Relaxed structures from a DFT study of an adlayer of NO on Al-terminated RuAl(100)

They can include metastable forms and reference structures, such as a clean host or a free molecule. Learned potentials proposed many of the starting structures, and made any amorphous part.

A slab (Al48NORu36), relaxed in rev-vdW-DF2 with the first 48 atoms held:
86
Lattice="10.7907 0 0 -4.1503 9.9606 0 0 0 25" pbc="T T F"
Al 0 0 6
Al 4.15 0.83 6
Al 8.3 1.66 6
Al 1.66 2.49 6
Al 5.81 3.32 6
Al -0.83 4.15 6
Al 3.32 4.98 6
Al 7.471 5.81 6
Al 0.83 6.64 6
Al 4.98 7.471 6
Al -1.66 8.3 6
Al 2.49 9.131 6
Ru 2.075 0.415 7.496
Ru 6.225 1.245 7.496
Ru -0.415 2.075 7.496
Ru 3.735 2.905 7.496
Ru 7.886 3.735 7.496
Ru 1.245 4.565 7.496
Ru 5.395 5.395 7.496
Ru -1.245 6.225 7.496
Ru 2.905 7.056 7.496
Ru 7.055 7.886 7.496
Ru 0.415 8.716 7.496
Ru 4.565 9.546 7.496
Al 0 0 8.993
Al 4.15 0.83 8.993
Al 8.3 1.66 8.993
Al 1.66 2.49 8.993
Al 5.81 3.32 8.993
Al -0.83 4.15 8.993
Al 3.32 4.98 8.993
Al 7.471 5.81 8.993
Al 0.83 6.64 8.993
Al 4.98 7.471 8.993
Al -1.66 8.3 8.993
Al 2.49 9.131 8.993
Ru 2.075 0.415 10.489
Ru 6.225 1.245 10.489
Ru -0.415 2.075 10.489
Ru 3.735 2.905 10.489
Ru 7.886 3.735 10.489
Ru 1.245 4.565 10.489
Ru 5.395 5.395 10.489
Ru -1.245 6.225 10.489
Ru 2.905 7.056 10.489
Ru 7.055 7.886 10.489
Ru 0.415 8.716 10.489
Ru 4.565 9.546 10.489
Al 4.146 0.828 11.991
Al 8.289 1.67 11.973
Al 1.68 2.484 11.965
Al 5.817 3.326 11.985
Al -0.844 4.166 11.965
Al 3.33 4.976 11.967
Al 7.47 5.805 11.991
Al 0.823 6.648 11.967
Al 5 7.434 11.965
Al -1.658 8.309 11.985
Al 2.449 9.135 11.965
Al -4.137 9.954 11.973
Ru 4.534 9.498 13.368
Ru -0.409 2.084 13.465
Ru 3.737 2.912 13.535
Ru 1.246 4.567 13.511
Ru -1.24 6.23 13.535
Ru 2.912 7.066 13.491
Ru 2.051 0.417 13.573
Ru 6.262 1.241 13.575
Ru 7.897 3.713 13.573
Ru 5.398 5.402 13.56
Ru 7.038 7.918 13.575
Ru 0.419 8.721 13.56
Al 4.155 0.841 14.799
Al 1.641 2.498 14.791
Al 5.815 3.313 14.813
Al -0.816 4.136 14.791
Al 3.312 5.007 14.787
Al 7.479 5.819 14.799
Al 0.857 6.643 14.787
Al -1.668 8.302 14.812
Al 10.682 0.052 14.885
Al 8.39 1.579 14.884
Al 4.99 7.48 14.89
Al 2.494 9.143 14.89
N 4.256 9.083 15.622
O 9.227 0.354 16.153

A slab (Al48N2O2Ru36), relaxed in rev-vdW-DF2 with the first 48 atoms held:
88
Lattice="10.7907 0 0 -4.1503 9.9606 0 0 0 25" pbc="T T F"
Al 0 0 6
Al 4.15 0.83 6
Al 8.3 1.66 6
Al 1.66 2.49 6
Al 5.81 3.32 6
Al -0.83 4.15 6
Al 3.32 4.98 6
Al 7.471 5.81 6
Al 0.83 6.64 6
Al 4.98 7.471 6
Al -1.66 8.3 6
Al 2.49 9.131 6
Ru 2.075 0.415 7.496
Ru 6.225 1.245 7.496
Ru -0.415 2.075 7.496
Ru 3.735 2.905 7.496
Ru 7.886 3.735 7.496
Ru 1.245 4.565 7.496
Ru 5.395 5.395 7.496
Ru -1.245 6.225 7.496
Ru 2.905 7.056 7.496
Ru 7.055 7.886 7.496
Ru 0.415 8.716 7.496
Ru 4.565 9.546 7.496
Al 0 0 8.993
Al 4.15 0.83 8.993
Al 8.3 1.66 8.993
Al 1.66 2.49 8.993
Al 5.81 3.32 8.993
Al -0.83 4.15 8.993
Al 3.32 4.98 8.993
Al 7.471 5.81 8.993
Al 0.83 6.64 8.993
Al 4.98 7.471 8.993
Al -1.66 8.3 8.993
Al 2.49 9.131 8.993
Ru 2.075 0.415 10.489
Ru 6.225 1.245 10.489
Ru -0.415 2.075 10.489
Ru 3.735 2.905 10.489
Ru 7.886 3.735 10.489
Ru 1.245 4.565 10.489
Ru 5.395 5.395 10.489
Ru -1.245 6.225 10.489
Ru 2.905 7.056 10.489
Ru 7.055 7.886 10.489
Ru 0.415 8.716 10.489
Ru 4.565 9.546 10.489
Al 4.148 0.815 12.007
Al 8.276 1.701 11.966
Al 1.685 2.449 11.966
Al 5.814 3.335 12.007
Al -0.878 4.157 11.966
Al 3.344 4.958 11.971
Al 7.458 5.802 12.007
Al 0.8 6.654 11.971
Al 5.011 7.457 11.971
Al -1.647 8.309 12.007
Al 2.467 9.154 11.971
Al -4.103 9.953 11.966
Ru 1.214 4.519 13.36
Ru 2.905 7.056 13.409
Ru 4.596 9.592 13.362
Ru -0.415 2.075 13.452
Ru 2.074 0.416 13.586
Ru 6.247 1.22 13.571
Ru 3.714 2.931 13.57
Ru 7.887 3.735 13.588
Ru 5.356 5.422 13.617
Ru -1.213 6.215 13.571
Ru 7.024 7.896 13.571
Ru 0.455 8.69 13.618
Al 4.167 0.837 14.817
Al 5.794 3.314 14.817
Al 7.471 5.828 14.817
Al -1.66 8.283 14.817
Al -0.008 0.016 14.886
Al 8.319 1.659 14.886
Al 1.642 2.492 14.885
Al -0.821 4.134 14.886
Al 3.206 5.043 14.881
Al 0.932 6.559 14.881
Al 4.879 7.552 14.882
Al 2.605 9.068 14.882
N 9.022 0.043 15.611
N 0.94 4.107 15.61
O 1.755 5.329 16.148
O 4.056 8.78 16.148

A slab (Al48N2O2Ru36), relaxed in rev-vdW-DF2 with the first 48 atoms held:
88
Lattice="10.7907 0 0 -4.1503 9.9606 0 0 0 25" pbc="T T F"
Al 0 0 6
Al 4.15 0.83 6
Al 8.3 1.66 6
Al 1.66 2.49 6
Al 5.81 3.32 6
Al -0.83 4.15 6
Al 3.32 4.98 6
Al 7.471 5.81 6
Al 0.83 6.64 6
Al 4.98 7.471 6
Al -1.66 8.3 6
Al 2.49 9.131 6
Ru 2.075 0.415 7.496
Ru 6.225 1.245 7.496
Ru -0.415 2.075 7.496
Ru 3.735 2.905 7.496
Ru 7.886 3.735 7.496
Ru 1.245 4.565 7.496
Ru 5.395 5.395 7.496
Ru -1.245 6.225 7.496
Ru 2.905 7.056 7.496
Ru 7.055 7.886 7.496
Ru 0.415 8.716 7.496
Ru 4.565 9.546 7.496
Al 0 0 8.993
Al 4.15 0.83 8.993
Al 8.3 1.66 8.993
Al 1.66 2.49 8.993
Al 5.81 3.32 8.993
Al -0.83 4.15 8.993
Al 3.32 4.98 8.993
Al 7.471 5.81 8.993
Al 0.83 6.64 8.993
Al 4.98 7.471 8.993
Al -1.66 8.3 8.993
Al 2.49 9.131 8.993
Ru 2.075 0.415 10.489
Ru 6.225 1.245 10.489
Ru -0.415 2.075 10.489
Ru 3.735 2.905 10.489
Ru 7.886 3.735 10.489
Ru 1.245 4.565 10.489
Ru 5.395 5.395 10.489
Ru -1.245 6.225 10.489
Ru 2.905 7.056 10.489
Ru 7.055 7.886 10.489
Ru 0.415 8.716 10.489
Ru 4.565 9.546 10.489
Al 0.02 0.032 11.982
Al 4.117 0.805 11.975
Al 8.312 1.673 11.979
Al 1.641 2.458 11.982
Al 5.821 3.36 11.975
Al -0.837 4.134 11.98
Al 3.342 5.01 11.982
Al 7.438 5.784 11.975
Al 0.843 6.653 11.98
Al 4.959 7.439 11.983
Al -1.648 8.341 11.975
Al 2.484 9.115 11.979
Ru 6.182 1.274 13.376
Ru -1.287 6.253 13.376
Ru 3.745 2.899 13.488
Ru 1.252 4.561 13.466
Ru 7.065 7.879 13.484
Ru 4.572 9.542 13.467
Ru 2.087 0.407 13.586
Ru -0.443 2.094 13.616
Ru 7.917 3.714 13.597
Ru 5.407 5.388 13.585
Ru 2.877 7.073 13.618
Ru 0.447 8.695 13.595
Al 1.678 2.51 14.788
Al 3.309 4.957 14.789
Al 4.999 7.49 14.791
Al 6.63 9.936 14.79
Al 4.164 0.798 14.895
Al 8.219 1.585 14.903
Al 5.845 3.321 14.895
Al -0.792 4.252 14.902
Al 7.484 5.777 14.894
Al 0.751 6.566 14.902
Al -1.623 8.301 14.894
Al 2.528 9.231 14.902
N 5.76 1.556 15.612
N -1.711 6.537 15.611
O 6.992 0.733 16.152
O -0.477 5.715 16.151

A slab (Al48N2O2Ru36), relaxed in rev-vdW-DF2 with the first 48 atoms held:
88
Lattice="10.7907 0 0 -4.1503 9.9606 0 0 0 25" pbc="T T F"
Al 0 0 6
Al 4.15 0.83 6
Al 8.3 1.66 6
Al 1.66 2.49 6
Al 5.81 3.32 6
Al -0.83 4.15 6
Al 3.32 4.98 6
Al 7.471 5.81 6
Al 0.83 6.64 6
Al 4.98 7.471 6
Al -1.66 8.3 6
Al 2.49 9.131 6
Ru 2.075 0.415 7.496
Ru 6.225 1.245 7.496
Ru -0.415 2.075 7.496
Ru 3.735 2.905 7.496
Ru 7.886 3.735 7.496
Ru 1.245 4.565 7.496
Ru 5.395 5.395 7.496
Ru -1.245 6.225 7.496
Ru 2.905 7.056 7.496
Ru 7.055 7.886 7.496
Ru 0.415 8.716 7.496
Ru 4.565 9.546 7.496
Al 0 0 8.993
Al 4.15 0.83 8.993
Al 8.3 1.66 8.993
Al 1.66 2.49 8.993
Al 5.81 3.32 8.993
Al -0.83 4.15 8.993
Al 3.32 4.98 8.993
Al 7.471 5.81 8.993
Al 0.83 6.64 8.993
Al 4.98 7.471 8.993
Al -1.66 8.3 8.993
Al 2.49 9.131 8.993
Ru 2.075 0.415 10.489
Ru 6.225 1.245 10.489
Ru -0.415 2.075 10.489
Ru 3.735 2.905 10.489
Ru 7.886 3.735 10.489
Ru 1.245 4.565 10.489
Ru 5.395 5.395 10.489
Ru -1.245 6.225 10.489
Ru 2.905 7.056 10.489
Ru 7.055 7.886 10.489
Ru 0.415 8.716 10.489
Ru 4.565 9.546 10.489
Al 10.779 0.003 11.997
Al 4.177 0.834 11.956
Al 8.311 1.648 11.983
Al 1.65 2.523 11.981
Al 5.808 3.328 11.964
Al -0.823 4.153 11.987
Al 3.313 4.977 11.987
Al 7.473 5.803 11.964
Al 0.841 6.608 11.981
Al 4.97 7.483 11.983
Al -1.686 8.296 11.956
Al 2.501 9.128 11.997
Ru 2.131 0.446 13.397
Ru 0.359 8.684 13.397
Ru 6.216 1.251 13.503
Ru 3.741 2.867 13.525
Ru 7.882 3.735 13.524
Ru 5.398 5.395 13.524
Ru -1.251 6.264 13.525
Ru 7.065 7.88 13.503
Ru -0.394 2.051 13.573
Ru 1.245 4.565 13.581
Ru 2.884 7.079 13.573
Ru 4.565 9.546 13.601
Al 8.292 1.663 14.805
Al 5.798 3.304 14.795
Al -0.841 4.167 14.791
Al 3.331 4.964 14.791
Al 7.483 5.827 14.795
Al 4.989 7.468 14.805
Al 1.66 2.475 14.897
Al 0.83 6.656 14.897
Al 2.407 9.16 14.901
Al -4.067 9.931 14.901
Al 4.258 0.73 15.048
Al -1.768 8.401 15.048
N 2.411 0.855 15.568
N 0.079 8.276 15.568
O 1.022 9.452 16.193
O -2.683 9.639 16.193

A slab (Al48N2O2Ru36), relaxed in rev-vdW-DF2 with the first 48 atoms held:
88
Lattice="10.7907 0 0 -4.1503 9.9606 0 0 0 25" pbc="T T F"
Al 0 0 6
Al 4.15 0.83 6
Al 8.3 1.66 6
Al 1.66 2.49 6
Al 5.81 3.32 6
Al -0.83 4.15 6
Al 3.32 4.98 6
Al 7.471 5.81 6
Al 0.83 6.64 6
Al 4.98 7.471 6
Al -1.66 8.3 6
Al 2.49 9.131 6
Ru 2.075 0.415 7.496
Ru 6.225 1.245 7.496
Ru -0.415 2.075 7.496
Ru 3.735 2.905 7.496
Ru 7.886 3.735 7.496
Ru 1.245 4.565 7.496
Ru 5.395 5.395 7.496
Ru -1.245 6.225 7.496
Ru 2.905 7.056 7.496
Ru 7.055 7.886 7.496
Ru 0.415 8.716 7.496
Ru 4.565 9.546 7.496
Al 0 0 8.993
Al 4.15 0.83 8.993
Al 8.3 1.66 8.993
Al 1.66 2.49 8.993
Al 5.81 3.32 8.993
Al -0.83 4.15 8.993
Al 3.32 4.98 8.993
Al 7.471 5.81 8.993
Al 0.83 6.64 8.993
Al 4.98 7.471 8.993
Al -1.66 8.3 8.993
Al 2.49 9.131 8.993
Ru 2.075 0.415 10.489
Ru 6.225 1.245 10.489
Ru -0.415 2.075 10.489
Ru 3.735 2.905 10.489
Ru 7.886 3.735 10.489
Ru 1.245 4.565 10.489
Ru 5.395 5.395 10.489
Ru -1.245 6.225 10.489
Ru 2.905 7.056 10.489
Ru 7.055 7.886 10.489
Ru 0.415 8.716 10.489
Ru 4.565 9.546 10.489
Al 4.144 0.821 12.012
Al 8.283 1.675 11.974
Al 1.697 2.451 11.964
Al 5.82 3.334 12.001
Al -0.881 4.168 11.964
Al 3.339 4.97 11.973
Al 7.464 5.802 12.011
Al 0.813 6.653 11.973
Al 5.017 7.429 11.964
Al -1.65 8.315 12.001
Al 2.438 9.149 11.964
Al -4.129 9.951 11.973
Ru -0.403 2.091 13.431
Ru 1.217 4.524 13.36
Ru 2.916 7.073 13.43
Ru 4.538 9.504 13.358
Ru 2.05 0.421 13.603
Ru 6.265 1.245 13.571
Ru 3.721 2.943 13.572
Ru 7.9 3.715 13.6
Ru 5.37 5.401 13.602
Ru -1.206 6.226 13.572
Ru 7.041 7.923 13.57
Ru 0.43 8.694 13.601
Al 4.162 0.848 14.801
Al 5.807 3.313 14.832
Al 7.481 5.828 14.8
Al -1.665 8.294 14.832
Al 10.682 0.077 14.883
Al 8.414 1.591 14.883
Al 1.653 2.503 14.886
Al -0.816 4.147 14.888
Al 3.213 5.058 14.884
Al 0.943 6.569 14.884
Al 4.972 7.482 14.886
Al 2.506 9.128 14.886
N 0.943 4.114 15.613
N 4.265 9.094 15.612
O 9.225 0.348 16.153
O 1.754 5.33 16.153

A slab (Al48N4O4Ru36), relaxed in rev-vdW-DF2 with the first 48 atoms held:
92
Lattice="10.7907 0 0 -4.1503 9.9606 0 0 0 25" pbc="T T F"
Al 0 0 6
Al 4.15 0.83 6
Al 8.3 1.66 6
Al 1.66 2.49 6
Al 5.81 3.32 6
Al -0.83 4.15 6
Al 3.32 4.98 6
Al 7.471 5.81 6
Al 0.83 6.64 6
Al 4.98 7.471 6
Al -1.66 8.3 6
Al 2.49 9.131 6
Ru 2.075 0.415 7.496
Ru 6.225 1.245 7.496
Ru -0.415 2.075 7.496
Ru 3.735 2.905 7.496
Ru 7.886 3.735 7.496
Ru 1.245 4.565 7.496
Ru 5.395 5.395 7.496
Ru -1.245 6.225 7.496
Ru 2.905 7.056 7.496
Ru 7.055 7.886 7.496
Ru 0.415 8.716 7.496
Ru 4.565 9.546 7.496
Al 0 0 8.993
Al 4.15 0.83 8.993
Al 8.3 1.66 8.993
Al 1.66 2.49 8.993
Al 5.81 3.32 8.993
Al -0.83 4.15 8.993
Al 3.32 4.98 8.993
Al 7.471 5.81 8.993
Al 0.83 6.64 8.993
Al 4.98 7.471 8.993
Al -1.66 8.3 8.993
Al 2.49 9.131 8.993
Ru 2.075 0.415 10.489
Ru 6.225 1.245 10.489
Ru -0.415 2.075 10.489
Ru 3.735 2.905 10.489
Ru 7.886 3.735 10.489
Ru 1.245 4.565 10.489
Ru 5.395 5.395 10.489
Ru -1.245 6.225 10.489
Ru 2.905 7.056 10.489
Ru 7.055 7.886 10.489
Ru 0.415 8.716 10.489
Ru 4.565 9.546 10.489
Al 4.164 0.828 11.937
Al 5.797 3.322 11.937
Al 7.464 5.822 11.937
Al -1.653 8.289 11.937
Al -0.003 0.039 12.002
Al 8.338 1.673 12.002
Al 1.623 2.478 12.002
Al -0.827 4.111 12.002
Al 3.31 5.001 12.011
Al 0.853 6.639 12.011
Al 4.957 7.472 12.011
Al 2.501 9.11 12.011
Ru 6.233 1.302 13.399
Ru 3.728 2.849 13.399
Ru -1.294 6.197 13.399
Ru 7.105 7.914 13.399
Ru 2.162 0.357 13.527
Ru 7.799 3.793 13.527
Ru 5.447 5.361 13.491
Ru 0.364 8.75 13.491
Ru -0.415 2.075 13.637
Ru 1.253 4.577 13.587
Ru 4.557 9.534 13.587
Ru 2.905 7.056 13.678
Al 8.279 1.667 14.889
Al 1.681 2.483 14.889
Al -0.845 4.167 14.889
Al 3.371 4.923 14.906
Al 0.758 6.665 14.906
Al 5.053 7.446 14.906
Al 2.439 9.188 14.906
Al -4.136 9.944 14.889
Al 4.286 0.776 15.072
Al 5.674 3.375 15.072
Al 7.368 5.915 15.072
Al -1.557 8.196 15.072
N 6.495 1.716 15.568
N 3.466 2.435 15.568
N -1.576 5.795 15.568
N -3.405 8.315 15.568
O 5.791 0.404 16.192
O 4.169 3.746 16.192
O -0.635 6.95 16.192
O 6.446 7.161 16.192

A slab (Al48N4O4Ru36), relaxed in rev-vdW-DF2 with the first 48 atoms held:
92
Lattice="10.7907 0 0 -4.1503 9.9606 0 0 0 25" pbc="T T F"
Al 0 0 6
Al 4.15 0.83 6
Al 8.3 1.66 6
Al 1.66 2.49 6
Al 5.81 3.32 6
Al -0.83 4.15 6
Al 3.32 4.98 6
Al 7.471 5.81 6
Al 0.83 6.64 6
Al 4.98 7.471 6
Al -1.66 8.3 6
Al 2.49 9.131 6
Ru 2.075 0.415 7.496
Ru 6.225 1.245 7.496
Ru -0.415 2.075 7.496
Ru 3.735 2.905 7.496
Ru 7.886 3.735 7.496
Ru 1.245 4.565 7.496
Ru 5.395 5.395 7.496
Ru -1.245 6.225 7.496
Ru 2.905 7.056 7.496
Ru 7.055 7.886 7.496
Ru 0.415 8.716 7.496
Ru 4.565 9.546 7.496
Al 0 0 8.993
Al 4.15 0.83 8.993
Al 8.3 1.66 8.993
Al 1.66 2.49 8.993
Al 5.81 3.32 8.993
Al -0.83 4.15 8.993
Al 3.32 4.98 8.993
Al 7.471 5.81 8.993
Al 0.83 6.64 8.993
Al 4.98 7.471 8.993
Al -1.66 8.3 8.993
Al 2.49 9.131 8.993
Ru 2.075 0.415 10.489
Ru 6.225 1.245 10.489
Ru -0.415 2.075 10.489
Ru 3.735 2.905 10.489
Ru 7.886 3.735 10.489
Ru 1.245 4.565 10.489
Ru 5.395 5.395 10.489
Ru -1.245 6.225 10.489
Ru 2.905 7.056 10.489
Ru 7.055 7.886 10.489
Ru 0.415 8.716 10.489
Ru 4.565 9.546 10.489
Al 8.277 1.666 11.934
Al -0.805 4.144 11.935
Al 0.806 6.646 11.936
Al 2.515 9.124 11.936
Al 0.045 0.005 11.997
Al 4.105 0.824 11.998
Al 1.66 2.474 12.017
Al 5.81 3.337 12.017
Al 3.365 4.986 11.998
Al 7.425 5.805 11.997
Al 4.98 7.455 12.017
Al -1.659 8.316 12.017
Ru 6.216 1.186 13.401
Ru 1.255 4.625 13.401
Ru -1.256 6.165 13.4
Ru 4.577 9.607 13.4
Ru -0.501 2.102 13.507
Ru 7.972 3.708 13.506
Ru 2.817 7.083 13.51
Ru 0.502 8.688 13.51
Ru 3.735 2.905 13.586
Ru 7.055 7.886 13.586
Ru 2.076 0.414 13.654
Ru 5.394 5.396 13.654
Al 4.167 0.836 14.902
Al 1.594 2.545 14.893
Al 5.877 3.265 14.892
Al 3.304 4.974 14.903
Al 7.486 5.815 14.902
Al 4.913 7.528 14.893
Al -1.594 8.244 14.893
Al 6.625 9.956 14.902
Al 8.164 1.72 15.079
Al -0.693 4.093 15.078
Al 0.69 6.692 15.076
Al 2.63 9.079 15.076
N 8.985 0.056 15.572
N 5.957 0.78 15.572
N 1.514 5.032 15.572
N -1.514 5.756 15.571
O 6.651 2.078 16.196
O 0.82 3.733 16.196
O -0.821 7.054 16.196
O 4.14 8.718 16.195

A slab (Al48N4O4Ru36), relaxed in rev-vdW-DF2 with the first 48 atoms held:
92
Lattice="10.7907 0 0 -4.1503 9.9606 0 0 0 25" pbc="T T F"
Al 0 0 6
Al 4.15 0.83 6
Al 8.3 1.66 6
Al 1.66 2.49 6
Al 5.81 3.32 6
Al -0.83 4.15 6
Al 3.32 4.98 6
Al 7.471 5.81 6
Al 0.83 6.64 6
Al 4.98 7.471 6
Al -1.66 8.3 6
Al 2.49 9.131 6
Ru 2.075 0.415 7.496
Ru 6.225 1.245 7.496
Ru -0.415 2.075 7.496
Ru 3.735 2.905 7.496
Ru 7.886 3.735 7.496
Ru 1.245 4.565 7.496
Ru 5.395 5.395 7.496
Ru -1.245 6.225 7.496
Ru 2.905 7.056 7.496
Ru 7.055 7.886 7.496
Ru 0.415 8.716 7.496
Ru 4.565 9.546 7.496
Al 0 0 8.993
Al 4.15 0.83 8.993
Al 8.3 1.66 8.993
Al 1.66 2.49 8.993
Al 5.81 3.32 8.993
Al -0.83 4.15 8.993
Al 3.32 4.98 8.993
Al 7.471 5.81 8.993
Al 0.83 6.64 8.993
Al 4.98 7.471 8.993
Al -1.66 8.3 8.993
Al 2.49 9.131 8.993
Ru 2.075 0.415 10.489
Ru 6.225 1.245 10.489
Ru -0.415 2.075 10.489
Ru 3.735 2.905 10.489
Ru 7.886 3.735 10.489
Ru 1.245 4.565 10.489
Ru 5.395 5.395 10.489
Ru -1.245 6.225 10.489
Ru 2.905 7.056 10.489
Ru 7.055 7.886 10.489
Ru 0.415 8.716 10.489
Ru 4.565 9.546 10.489
Al 1.667 2.468 11.943
Al -1.714 8.283 11.924
Al 4.15 0.871 11.964
Al 8.328 1.63 11.989
Al 5.81 3.349 11.968
Al -0.831 4.125 11.974
Al 3.326 5.017 11.951
Al 7.436 5.832 11.99
Al 0.845 6.586 11.959
Al 4.978 7.483 11.973
Al 2.529 9.16 11.963
Al 6.648 9.938 11.957
Ru 0.383 8.67 13.278
Ru 6.301 1.28 13.507
Ru -0.397 1.997 13.478
Ru 3.742 2.926 13.486
Ru 7.878 3.718 13.524
Ru 1.25 4.574 13.486
Ru 5.395 5.476 13.501
Ru -1.33 6.207 13.466
Ru 2.087 0.293 13.577
Ru 2.889 7.174 13.626
Ru 7.121 7.97 13.577
Ru 4.566 9.466 13.552
Al 1.684 2.474 14.704
Al 3.307 5.007 14.727
Al 4.158 0.943 14.782
Al 5.661 3.479 14.88
Al -0.645 3.992 14.87
Al 0.79 6.54 14.88
N 8.679 5.015 15.043
Al 1.978 9.286 15.118
Al 0.016 0.052 15.226
Al 8.628 1.448 15.226
N 7.109 2.437 15.16
Al 7.208 6.046 15.243
Al 5.048 7.371 15.246
N 3.619 8.509 15.183
N -2.631 8.918 15.17
Al -0.892 8.448 15.616
O 0.408 9.73 16.109
O -0.133 7.023 16.277
O 9.717 0.738 16.412
O 6.147 6.743 16.454

A slab (Al48N4O4Ru36), relaxed in rev-vdW-DF2 with the first 48 atoms held:
92
Lattice="10.7907 0 0 -4.1503 9.9606 0 0 0 25" pbc="T T F"
Al 0 0 6
Al 4.15 0.83 6
Al 8.3 1.66 6
Al 1.66 2.49 6
Al 5.81 3.32 6
Al -0.83 4.15 6
Al 3.32 4.98 6
Al 7.471 5.81 6
Al 0.83 6.64 6
Al 4.98 7.471 6
Al -1.66 8.3 6
Al 2.49 9.131 6
Ru 2.075 0.415 7.496
Ru 6.225 1.245 7.496
Ru -0.415 2.075 7.496
Ru 3.735 2.905 7.496
Ru 7.886 3.735 7.496
Ru 1.245 4.565 7.496
Ru 5.395 5.395 7.496
Ru -1.245 6.225 7.496
Ru 2.905 7.056 7.496
Ru 7.055 7.886 7.496
Ru 0.415 8.716 7.496
Ru 4.565 9.546 7.496
Al 0 0 8.993
Al 4.15 0.83 8.993
Al 8.3 1.66 8.993
Al 1.66 2.49 8.993
Al 5.81 3.32 8.993
Al -0.83 4.15 8.993
Al 3.32 4.98 8.993
Al 7.471 5.81 8.993
Al 0.83 6.64 8.993
Al 4.98 7.471 8.993
Al -1.66 8.3 8.993
Al 2.49 9.131 8.993
Ru 2.075 0.415 10.489
Ru 6.225 1.245 10.489
Ru -0.415 2.075 10.489
Ru 3.735 2.905 10.489
Ru 7.886 3.735 10.489
Ru 1.245 4.565 10.489
Ru 5.395 5.395 10.489
Ru -1.245 6.225 10.489
Ru 2.905 7.056 10.489
Ru 7.055 7.886 10.489
Ru 0.415 8.716 10.489
Ru 4.565 9.546 10.489
Al 4.122 0.844 11.943
Al 2.512 9.109 11.924
Al 8.321 1.659 11.98
Al 1.655 2.483 11.968
Al 5.798 3.333 11.992
Al -0.844 4.151 11.979
Al 3.328 4.96 11.986
Al 7.479 5.806 11.989
Al 0.832 6.646 11.987
Al 4.999 7.473 11.954
Al -1.672 8.294 11.986
Al 6.634 9.957 11.998
Ru 3.73 2.836 13.439
Ru 2.951 7.06 13.423
Ru 4.491 9.524 13.438
Ru 6.207 1.192 13.478
Ru -0.401 2.078 13.524
Ru 1.284 4.578 13.531
Ru 5.381 5.416 13.508
Ru 0.497 8.811 13.465
Ru 2.111 0.416 13.554
Ru 7.84 3.668 13.595
Ru -1.236 6.228 13.57
Ru 6.996 7.921 13.588
Al -0.783 4.145 14.782
Al 7.428 5.835 14.787
Al -1.642 8.315 14.769
Al -0.005 0.029 14.911
Al 1.642 2.517 14.884
Al 0.899 6.67 14.858
Al 3.297 4.885 15.01
Al 4.933 7.509 15.03
Al 8.558 1.514 15.057
N 6.927 2.309 15.083
Al 5.573 3.525 15.067
Al 4.156 0.779 15.194
N 3.291 6.669 15.547
Al 2.296 9.054 15.547
N 3.405 2.469 15.613
N 4.227 9.243 15.554
O 2.041 7.314 16.235
O 9.336 0.294 16.252
O 4.134 3.7 16.274
O 5.214 0.021 16.352

A slab (Al48N6O6Ru36), relaxed in rev-vdW-DF2 with the first 48 atoms held:
96
Lattice="10.7907 0 0 -4.1503 9.9606 0 0 0 25" pbc="T T F"
Al 0 0 6
Al 4.15 0.83 6
Al 8.3 1.66 6
Al 1.66 2.49 6
Al 5.81 3.32 6
Al -0.83 4.15 6
Al 3.32 4.98 6
Al 7.471 5.81 6
Al 0.83 6.64 6
Al 4.98 7.471 6
Al -1.66 8.3 6
Al 2.49 9.131 6
Ru 2.075 0.415 7.496
Ru 6.225 1.245 7.496
Ru -0.415 2.075 7.496
Ru 3.735 2.905 7.496
Ru 7.886 3.735 7.496
Ru 1.245 4.565 7.496
Ru 5.395 5.395 7.496
Ru -1.245 6.225 7.496
Ru 2.905 7.056 7.496
Ru 7.055 7.886 7.496
Ru 0.415 8.716 7.496
Ru 4.565 9.546 7.496
Al 0 0 8.993
Al 4.15 0.83 8.993
Al 8.3 1.66 8.993
Al 1.66 2.49 8.993
Al 5.81 3.32 8.993
Al -0.83 4.15 8.993
Al 3.32 4.98 8.993
Al 7.471 5.81 8.993
Al 0.83 6.64 8.993
Al 4.98 7.471 8.993
Al -1.66 8.3 8.993
Al 2.49 9.131 8.993
Ru 2.075 0.415 10.489
Ru 6.225 1.245 10.489
Ru -0.415 2.075 10.489
Ru 3.735 2.905 10.489
Ru 7.886 3.735 10.489
Ru 1.245 4.565 10.489
Ru 5.395 5.395 10.489
Ru -1.245 6.225 10.489
Ru 2.905 7.056 10.489
Ru 7.055 7.886 10.489
Ru 0.415 8.716 10.489
Ru 4.565 9.546 10.489
Al 0.818 6.644 11.943
Al 2.519 9.111 11.93
Al 0.011 0.002 11.995
Al 4.14 0.836 11.989
Al 8.303 1.657 11.954
Al 1.652 2.507 11.985
Al 5.803 3.307 11.99
Al -0.827 4.134 11.969
Al 3.308 4.982 11.951
Al 7.447 5.808 11.993
Al 4.988 7.474 11.982
Al -1.635 8.31 12.011
Ru -1.248 6.157 13.405
Ru 4.502 9.543 13.425
Ru 6.23 1.214 13.503
Ru -0.425 2.095 13.483
Ru 3.716 2.925 13.515
Ru 1.292 4.637 13.473
Ru 5.34 5.377 13.479
Ru 2.883 7.013 13.452
Ru 0.561 8.741 13.508
Ru 2.145 0.457 13.634
Ru 7.833 3.68 13.559
Ru 7.067 7.928 13.587
Al 7.434 5.861 14.847
Al 10.778 0.021 14.876
Al -1.532 8.208 14.851
Al -0.817 4.138 14.997
Al 4.985 7.557 14.973
Al 8.617 1.539 15.065
N 2.969 1.835 15.113
N 7.007 2.347 15.079
Al 1.337 2.604 15.052
Al 4.336 0.642 15.213
Al 5.622 3.512 15.184
Al 0.822 6.745 15.302
Al 3.354 4.892 15.482
N 3.334 6.762 15.484
N 1.43 4.904 15.591
N -1.58 5.795 15.556
N 4.292 9.291 15.561
Al 2.384 9.173 15.684
O 9.408 0.312 16.25
O -0.849 7.018 16.2
O 0.594 3.81 16.275
O 2.226 7.467 16.342
O 4.611 4.152 16.442
O 5.361 0.176 16.528
